Relaxed structures from a DFT study of the 180° domain wall on (10-10) in wurtzite Zn0.917Mg0.083O

They can include metastable forms and reference structures, such as a clean host or a free molecule. Learned potentials proposed many of the starting structures, and made any amorphous part.

The alloy with the wall at one place (Mg9O108Zn99), relaxed in r2SCAN+rVV10:
216
Lattice="10.3747 0 0 0 9.6862 0 0.0004 1.6173 25.2919" pbc="T T T"
O 2.939 2.336 0.983
Zn 4.965 2.334 0.998
O 8.124 2.333 0.981
Zn 10.156 2.333 1.003
O 2.931 5.562 0.977
Zn 4.96 5.561 0.989
O 8.13 5.562 0.977
Zn 10.157 5.561 1.011
O 2.909 8.788 0.972
Zn 4.941 8.79 0.996
O 8.16 8.79 0.988
Mg 10.155 8.791 0.989
O 0.363 0.716 1.908
Zn 2.34 0.723 1.9
O 5.553 0.713 1.902
Zn 7.528 0.713 1.885
O 0.369 3.945 1.917
Zn 7.533 3.949 1.889
Zn 2.349 3.956 1.901
O 5.556 3.952 1.907
O 0.364 7.181 1.91
Zn 2.339 7.163 1.904
O 5.552 7.178 1.899
Zn 7.528 7.181 1.883
O 2.952 0.722 3.771
Zn 4.922 0.706 3.766
O 8.138 0.722 3.763
Zn 10.11 0.731 3.775
O 2.954 3.941 3.775
O 8.138 3.945 3.766
Zn 10.107 3.94 3.783
Zn 4.922 3.956 3.772
O 2.96 7.179 3.772
Zn 4.932 7.18 3.768
O 8.141 7.174 3.76
Zn 10.114 7.171 3.774
O 0.383 2.333 4.702
Mg 2.347 2.332 4.7
O 5.531 2.331 4.7
Zn 7.506 2.332 4.692
O 0.365 5.559 4.701
Zn 2.341 5.562 4.693
O 5.55 5.565 4.701
Zn 7.523 5.562 4.693
O 0.355 8.792 4.7
Zn 2.33 8.791 4.699
O 5.548 8.789 4.704
Zn 7.522 8.79 4.686
O 2.952 2.33 6.56
Zn 4.926 2.332 6.58
O 8.14 2.334 6.554
Zn 10.112 2.333 6.557
O 2.954 5.561 6.564
Zn 4.929 5.562 6.57
O 8.147 5.559 6.558
Zn 10.12 5.56 6.565
O 2.974 8.793 6.561
Mg 4.939 8.79 6.563
O 8.125 8.79 6.563
Zn 10.1 8.791 6.562
O 0.359 0.717 7.492
Zn 2.333 0.715 7.496
O 5.546 0.712 7.496
Zn 7.52 0.731 7.5
O 0.363 3.944 7.495
Zn 2.338 3.942 7.497
O 5.553 3.948 7.497
Zn 7.526 3.947 7.49
O 0.359 7.179 7.493
Zn 2.331 7.184 7.485
O 5.546 7.181 7.493
Zn 7.521 7.162 7.499
O 2.951 0.715 9.363
Zn 4.926 0.716 9.363
O 8.141 0.713 9.362
Zn 10.114 0.726 9.355
O 2.959 3.948 9.359
Zn 4.932 3.948 9.361
O 8.146 3.946 9.354
Zn 10.119 3.945 9.36
O 2.953 7.178 9.354
Zn 4.928 7.176 9.359
O 8.14 7.181 9.362
Zn 10.113 7.169 9.356
O 0.364 2.333 10.294
Zn 2.339 2.337 10.292
O 5.551 2.332 10.291
Zn 7.526 2.333 10.283
O 0.364 5.56 10.291
Zn 2.336 5.563 10.285
O 5.551 5.562 10.291
Zn 7.526 5.56 10.282
O 0.345 8.79 10.295
Zn 2.323 8.783 10.291
O 5.568 8.788 10.287
Mg 7.532 8.79 10.291
O 8.144 5.561 12.15
Zn 4.923 8.782 12.142
O 2.954 2.327 12.157
Zn 4.928 2.339 12.155
O 8.14 2.328 12.153
Zn 10.112 2.325 12.161
O 2.959 5.561 12.151
Zn 4.934 5.561 12.157
Zn 10.118 5.56 12.157
O 2.95 8.795 12.153
O 8.134 8.793 12.153
Zn 10.106 8.797 12.172
O 0.361 3.945 13.086
Zn 2.333 3.947 13.07
O 5.552 3.948 13.087
Zn 7.522 3.946 13.076
O 0.363 7.176 13.086
Zn 2.334 7.175 13.07
O 5.549 7.176 13.086
Zn 7.524 7.173 13.085
O 0.383 10.405 13.089
Mg 2.344 10.404 13.081
O 5.532 10.402 13.088
Zn 7.508 10.405 13.091
O 2.961 3.945 14.941
O 8.152 3.946 14.943
O 2.956 7.182 14.944
O 8.148 7.176 14.948
O 2.955 10.398 14.942
Zn 4.938 3.946 14.96
Zn 10.129 3.944 14.963
Zn 4.931 7.181 14.96
Zn 10.123 7.167 14.958
Zn 4.931 10.396 14.974
O 8.141 10.402 14.952
Zn 10.115 10.416 14.951
O 0.353 2.332 15.876
Zn 2.381 2.329 15.862
O 5.527 2.332 15.875
Zn 7.559 2.337 15.859
O 0.349 5.559 15.874
Zn 2.374 5.56 15.852
O 5.531 5.563 15.869
Zn 7.562 5.56 15.852
O 0.317 8.793 15.881
Zn 2.352 8.793 15.86
O 5.567 8.785 15.864
Mg 7.562 8.784 15.87
Zn 0.397 2.33 17.841
O 2.424 2.332 17.822
Zn 5.579 2.343 17.839
O 7.604 2.328 17.823
Zn 0.389 5.564 17.837
O 2.418 5.564 17.816
Zn 5.573 5.567 17.829
O 7.603 5.57 17.818
Zn 0.39 8.799 17.85
O 2.413 8.796 17.82
Zn 5.59 8.783 17.829
O 7.621 8.802 17.821
O 10.173 3.948 18.745
Zn 3.014 3.952 18.729
Zn 8.194 3.951 18.721
Zn 3.017 7.178 18.721
Zn 8.199 7.186 18.738
Zn 3.03 10.405 18.729
Mg 8.194 10.408 18.743
O 4.989 3.954 18.753
O 4.993 7.18 18.752
O 10.179 7.177 18.755
O 5.007 10.402 18.752
O 10.156 10.412 18.753
O 2.396 3.949 20.6
Zn 0.425 3.951 20.613
Zn 5.619 3.951 20.626
O 7.591 3.95 20.605
Zn 0.448 7.177 20.619
O 2.421 7.178 20.606
Mg 5.605 7.178 20.615
O 7.567 7.181 20.608
Zn 0.435 10.41 20.612
O 2.404 10.41 20.599
Zn 5.62 10.408 20.636
O 7.592 10.409 20.609
Zn 3.023 2.339 21.525
O 4.993 2.338 21.545
Zn 8.207 2.335 21.537
O 10.18 2.336 21.536
Zn 3.026 5.55 21.537
O 4.998 5.569 21.539
Zn 8.215 5.572 21.521
O 10.184 5.567 21.54
Zn 3.029 8.806 21.534
O 5 8.787 21.542
Zn 8.211 8.79 21.531
O 10.182 8.791 21.531
Zn 0.415 2.334 23.409
O 2.393 2.34 23.39
Zn 5.604 2.336 23.422
O 7.58 2.335 23.404
Zn 0.424 5.555 23.413
O 2.398 5.566 23.401
Zn 5.608 5.566 23.416
O 7.586 5.57 23.394
Zn 0.422 8.806 23.402
O 2.397 8.789 23.395
Zn 5.609 8.792 23.42
O 7.586 8.791 23.404
Zn 2.98 3.95 24.309
O 10.195 3.948 24.328
O 5.011 3.953 24.328
Zn 8.17 3.954 24.31
Mg 2.983 7.179 24.316
O 4.978 7.179 24.314
Zn 8.194 7.176 24.307
O 10.227 7.181 24.333
Zn 2.976 10.409 24.295
O 5.004 10.407 24.327
Zn 8.179 10.408 24.312
O 10.208 10.409 24.327
